Relaxed point defects in Ni5O8 (R-3m)

Each is one defect in a periodic cell, named by the atoms that it adds and removes. Nearby atoms may have rearranged, and its site needn't be the most stable one. Unless it was free, the lattice is the bulk crystal's, which may come from another functional.

One O vacancy (Ni40O63), relaxed in r2SCAN+U:
103
Lattice="5.6495 9.7853 0 0 -19.5706 0 0 6.5235 -9.6407" pbc="T T T"
Ni 0 -13.046 -9.604
O 1.524 -8.913 -8.233
O 2.831 -6.648 -8.232
O 0.001 -6.525 -8.198
O 1.307 -4.011 -8.236
O 4.358 -4.011 -8.151
O 0 -1.753 -8.245
O 2.699 -1.557 -8.231
O 1.518 0.878 -8.241
O 4.127 0.87 -8.232
O 0 3.123 -8.225
O 2.819 3.137 -8.232
O 4.343 5.775 -8.236
O 2.951 8.228 -8.232
O 4.132 10.664 -8.241
O 0 -11.557 -8.147
O 1.293 5.774 -8.15
Ni 0 0 -7.253
Ni 0 -9.79 -7.213
Ni 1.416 -7.342 -7.242
Ni 0 -4.89 -7.244
Ni 2.827 -4.893 -7.214
Ni 1.396 -2.434 -7.236
Ni 4.181 -2.421 -7.231
Ni 2.806 0.006 -7.232
Ni 1.409 2.427 -7.231
Ni 4.234 2.443 -7.242
Ni 0 4.836 -7.228
Ni 2.823 4.892 -7.214
Ni 1.469 7.364 -7.231
Ni 4.254 7.352 -7.236
Ni 2.845 9.792 -7.233
Ni 4.241 12.213 -7.231
O 2.81 -8.144 -6.274
O 0.001 -3.282 -6.277
O 2.841 1.64 -6.273
O 1.547 -10.641 -6.222
O 0.001 -8.037 -6.246
O 1.307 -5.769 -6.245
O 4.34 -5.803 -6.218
O 2.789 -3.129 -6.224
O 1.5 -0.868 -6.228
O 4.102 -0.857 -6.22
O 0 1.734 -6.225
O 1.311 3.982 -6.218
O 4.342 4.016 -6.246
O 2.86 6.657 -6.224
O 4.149 8.917 -6.227
Ni 0 -6.524 -4.822
Ni 2.8 -1.618 -4.819
Ni 0 3.233 -4.816
Ni 2.849 8.167 -4.818
O 0 -14.805 -3.419
O 1.522 -12.169 -3.419
O 2.833 -9.909 -3.401
O 1.304 -7.277 -3.418
O 4.348 -7.284 -3.4
O 0 -5.018 -3.418
O 2.825 -4.893 -3.363
O 1.515 -2.378 -3.401
O 4.127 -2.383 -3.42
O 2.816 -0.123 -3.401
O 5.649 -0.001 -3.363
O 1.301 2.501 -3.4
O 4.344 2.508 -3.418
O 2.824 4.892 -3.362
O 4.134 7.408 -3.4
O 0 0 -3.333
Ni 0 -17.941 -2.388
Ni 0 -13.047 -2.403
Ni 1.412 -10.601 -2.412
Ni 4.238 -10.6 -2.388
Ni 2.826 -8.155 -2.4
Ni 1.412 -5.708 -2.416
Ni 4.237 -5.708 -2.412
Ni 0 -3.261 -2.4
Ni 2.825 -3.262 -2.413
Ni 1.411 -0.815 -2.389
Ni 4.237 -0.816 -2.413
Ni 2.823 1.63 -2.4
Ni 5.649 1.63 -2.416
Ni 1.412 4.077 -2.411
Ni 4.237 4.077 -2.415
Ni 2.824 6.523 -2.411
O 0 -16.302 -1.457
O 2.818 -11.42 -1.456
O 2.831 -1.634 -1.458
O 5.649 3.261 -1.469
O 1.522 -13.926 -1.41
O 0 -11.29 -1.412
O 1.301 -9.034 -1.412
O 4.345 -9.033 -1.382
O 2.824 -6.396 -1.412
O 1.523 -4.141 -1.412
O 4.127 -4.141 -1.411
O 0 -1.505 -1.382
O 1.304 0.752 -1.382
O 4.347 0.751 -1.412
O 2.825 3.389 -1.411
O 4.126 5.644 -1.411
Ni 0 -9.781 -0.003
Ni 2.82 -4.895 -0.001
Ni 2.83 4.89 -0.001
